Relaxed point defects in SnMgI4 (P2/m)

Each is one defect in a periodic cell, named by the atoms that it adds and removes. Nearby atoms may have rearranged, and its site needn't be the most stable one. Unless it was free, the lattice is the bulk crystal's, which may come from another functional.

One Sn vacancy (I40Mg10Sn9), relaxed in r2SCAN:
59
Lattice="-7.6365 0 -7.1574 -7.4766 0 -21.5599 0 -21.6308 0" pbc="T T T"
I -10.181 -21.627 -23.202
I -10.05 -17.32 -23.239
I -10.182 -12.972 -23.212
I -10.183 -8.65 -23.212
I -10.05 -4.302 -23.239
Mg -11.239 -19.582 -21.57
Mg -11.239 -2.04 -21.571
Mg -11.322 -15.166 -21.539
Mg -11.331 -10.811 -21.522
Mg -11.322 -6.457 -21.539
I -8.83 -19.468 -19.85
I -8.83 -2.153 -19.85
I -8.893 -15.23 -19.827
I -8.954 -10.811 -19.763
I -8.893 -6.393 -19.826
I -6.013 -15.151 -16.165
I -6.012 -6.471 -16.165
I -10.273 -21.627 -16.065
I -6.072 -19.46 -16.135
I -6.089 -10.811 -16.109
I -6.072 -2.163 -16.136
I -10.316 -17.342 -15.965
I -10.278 -13.003 -16.026
I -10.278 -8.62 -16.026
I -10.317 -4.28 -15.965
Sn -7.557 -21.626 -14.359
Sn -7.557 -17.348 -14.359
Sn -7.557 -13.022 -14.359
Sn -7.557 -8.601 -14.359
Sn -7.557 -4.275 -14.359
I -4.797 -17.342 -12.752
I -4.796 -4.28 -12.753
I -4.84 -21.627 -12.653
I -4.835 -13.003 -12.691
I -4.835 -8.62 -12.691
I -9.041 -19.46 -12.582
I -9.101 -15.151 -12.553
I -9.024 -10.811 -12.608
I -9.101 -6.471 -12.553
I -9.041 -2.163 -12.581
I -6.159 -10.811 -8.955
I -6.283 -19.468 -8.867
I -6.22 -15.23 -8.891
I -6.22 -6.393 -8.891
I -6.283 -2.153 -8.867
Mg -3.791 -15.166 -7.178
Mg -3.782 -10.811 -7.195
Mg -3.791 -6.457 -7.179
Mg -3.875 -19.582 -7.147
Mg -3.874 -2.04 -7.146
I -4.932 -21.627 -5.515
I -5.063 -17.32 -5.479
I -4.931 -12.972 -5.505
I -4.931 -8.65 -5.506
I -5.063 -4.302 -5.478
Sn 0 -17.541 0
Sn 0 -12.999 0
Sn 0 -8.624 0
Sn 0 -4.082 0
